Relaxed crystal structures

KGaSi2O6 (I41/a), relaxed in r2SCAN+rVV10:
{"group": "I4_1/a", "origin": 2, "cell": {"a": 12.98, "c": 13.966}, "sites": [["K", "16f", 0.3683, 0.3605, 0.1093], ["Si", "16f", 0.048, 0.3993, 0.1678], ["Ga", "16f", 0.1705, 0.6147, 0.1277], ["Si", "16f", 0.4006, 0.636, 0.0858], ["O", "16f", 0.1276, 0.3204, 0.1157], ["O", "16f", 0.0746, 0.5136, 0.1325], ["O", "16f", 0.1464, 0.6951, 0.2329], ["O", "16f", 0.1333, 0.7014, 0.0319], ["O", "16f", 0.3027, 0.5673, 0.1189], ["O", "16f", 0.4911, 0.6198, 0.1662]]}

Na6ScTa3Si6O24 (P1), relaxed in r2SCAN+rVV10:
{"group": "P1", "cell": {"a": 8.932, "b": 8.96, "c": 8.942, "alpha": 119.55, "beta": 90.59, "gamma": 119.84}, "sites": [["Na", "1a", 0, 0, 0], ["Na", "1a", 0.1229, 0.5355, 0.2959], ["Na", "1a", 0.239, 0.0321, 0.5444], ["Na", "1a", 0.3697, 0.6761, 1.0162], ["Na", "1a", 0.613, 0.5241, 0.7846], ["Na", "1a", 0.8728, 0.4166, 0.551], ["Sc", "1a", 0.2632, 0.8216, 0.718], ["Ta", "1a", 0.4767, 0.2484, 0.3488], ["Ta", "1a", 0.7557, 0.8179, 0.2202], ["Ta", "1a", 0.9706, 0.2427, 0.851], ["Si", "1a", 0.0716, 0.7374, 0.0297], ["Si", "1a", 0.1605, 0.3236, 0.5397], ["Si", "1a", 0.3664, 0.3202, 0.0209], ["Si", "1a", 0.5696, 0.0211, 0.5198], ["Si", "1a", 0.6623, 0.0437, 0.0441], ["Si", "1a", 0.8575, 0.7392, 0.5395], ["O", "1a", 0.0267, 0.7219, 0.5211], ["O", "1a", 0.0668, 0.5468, 0.0153], ["O", "1a", 0.0741, 0.7358, 0.8501], ["O", "1a", 0.1435, 0.3292, 0.7252], ["O", "1a", 0.1567, 0.4985, 0.539], ["O", "1a", 0.1871, 0.3295, 0.0333], ["O", "1a", 0.258, 0.9548, 0.2045], ["O", "1a", 0.322, 0.1166, 0.8359], ["O", "1a", 0.3407, 0.3234, 0.5149], ["O", "1a", 0.3906, 0.8631, 0.5344], ["O", "1a", 0.4174, 0.3138, 0.1947], ["O", "1a", 0.4657, 0.8854, 0.8906], ["O", "1a", 0.5262, 0.5305, 0.0371], ["O", "1a", 0.5524, 0.1991, 0.529], ["O", "1a", 0.5957, 0.8966, 0.3268], ["O", "1a", 0.6469, 0.191, 0.2384], ["O", "1a", 0.6913, 0.5435, 0.5374], ["O", "1a", 0.7139, 0.894, 0.0509], ["O", "1a", 0.767, 0.1595, 0.6805], ["O", "1a", 0.7841, 0.7368, 0.3709], ["O", "1a", 0.8362, 0.2008, 0.0147], ["O", "1a", 0.889, 0.7252, 0.0656], ["O", "1a", 0.9108, 0.9589, 0.7254], ["O", "1a", 0.9818, 0.0943, 0.3722]]}
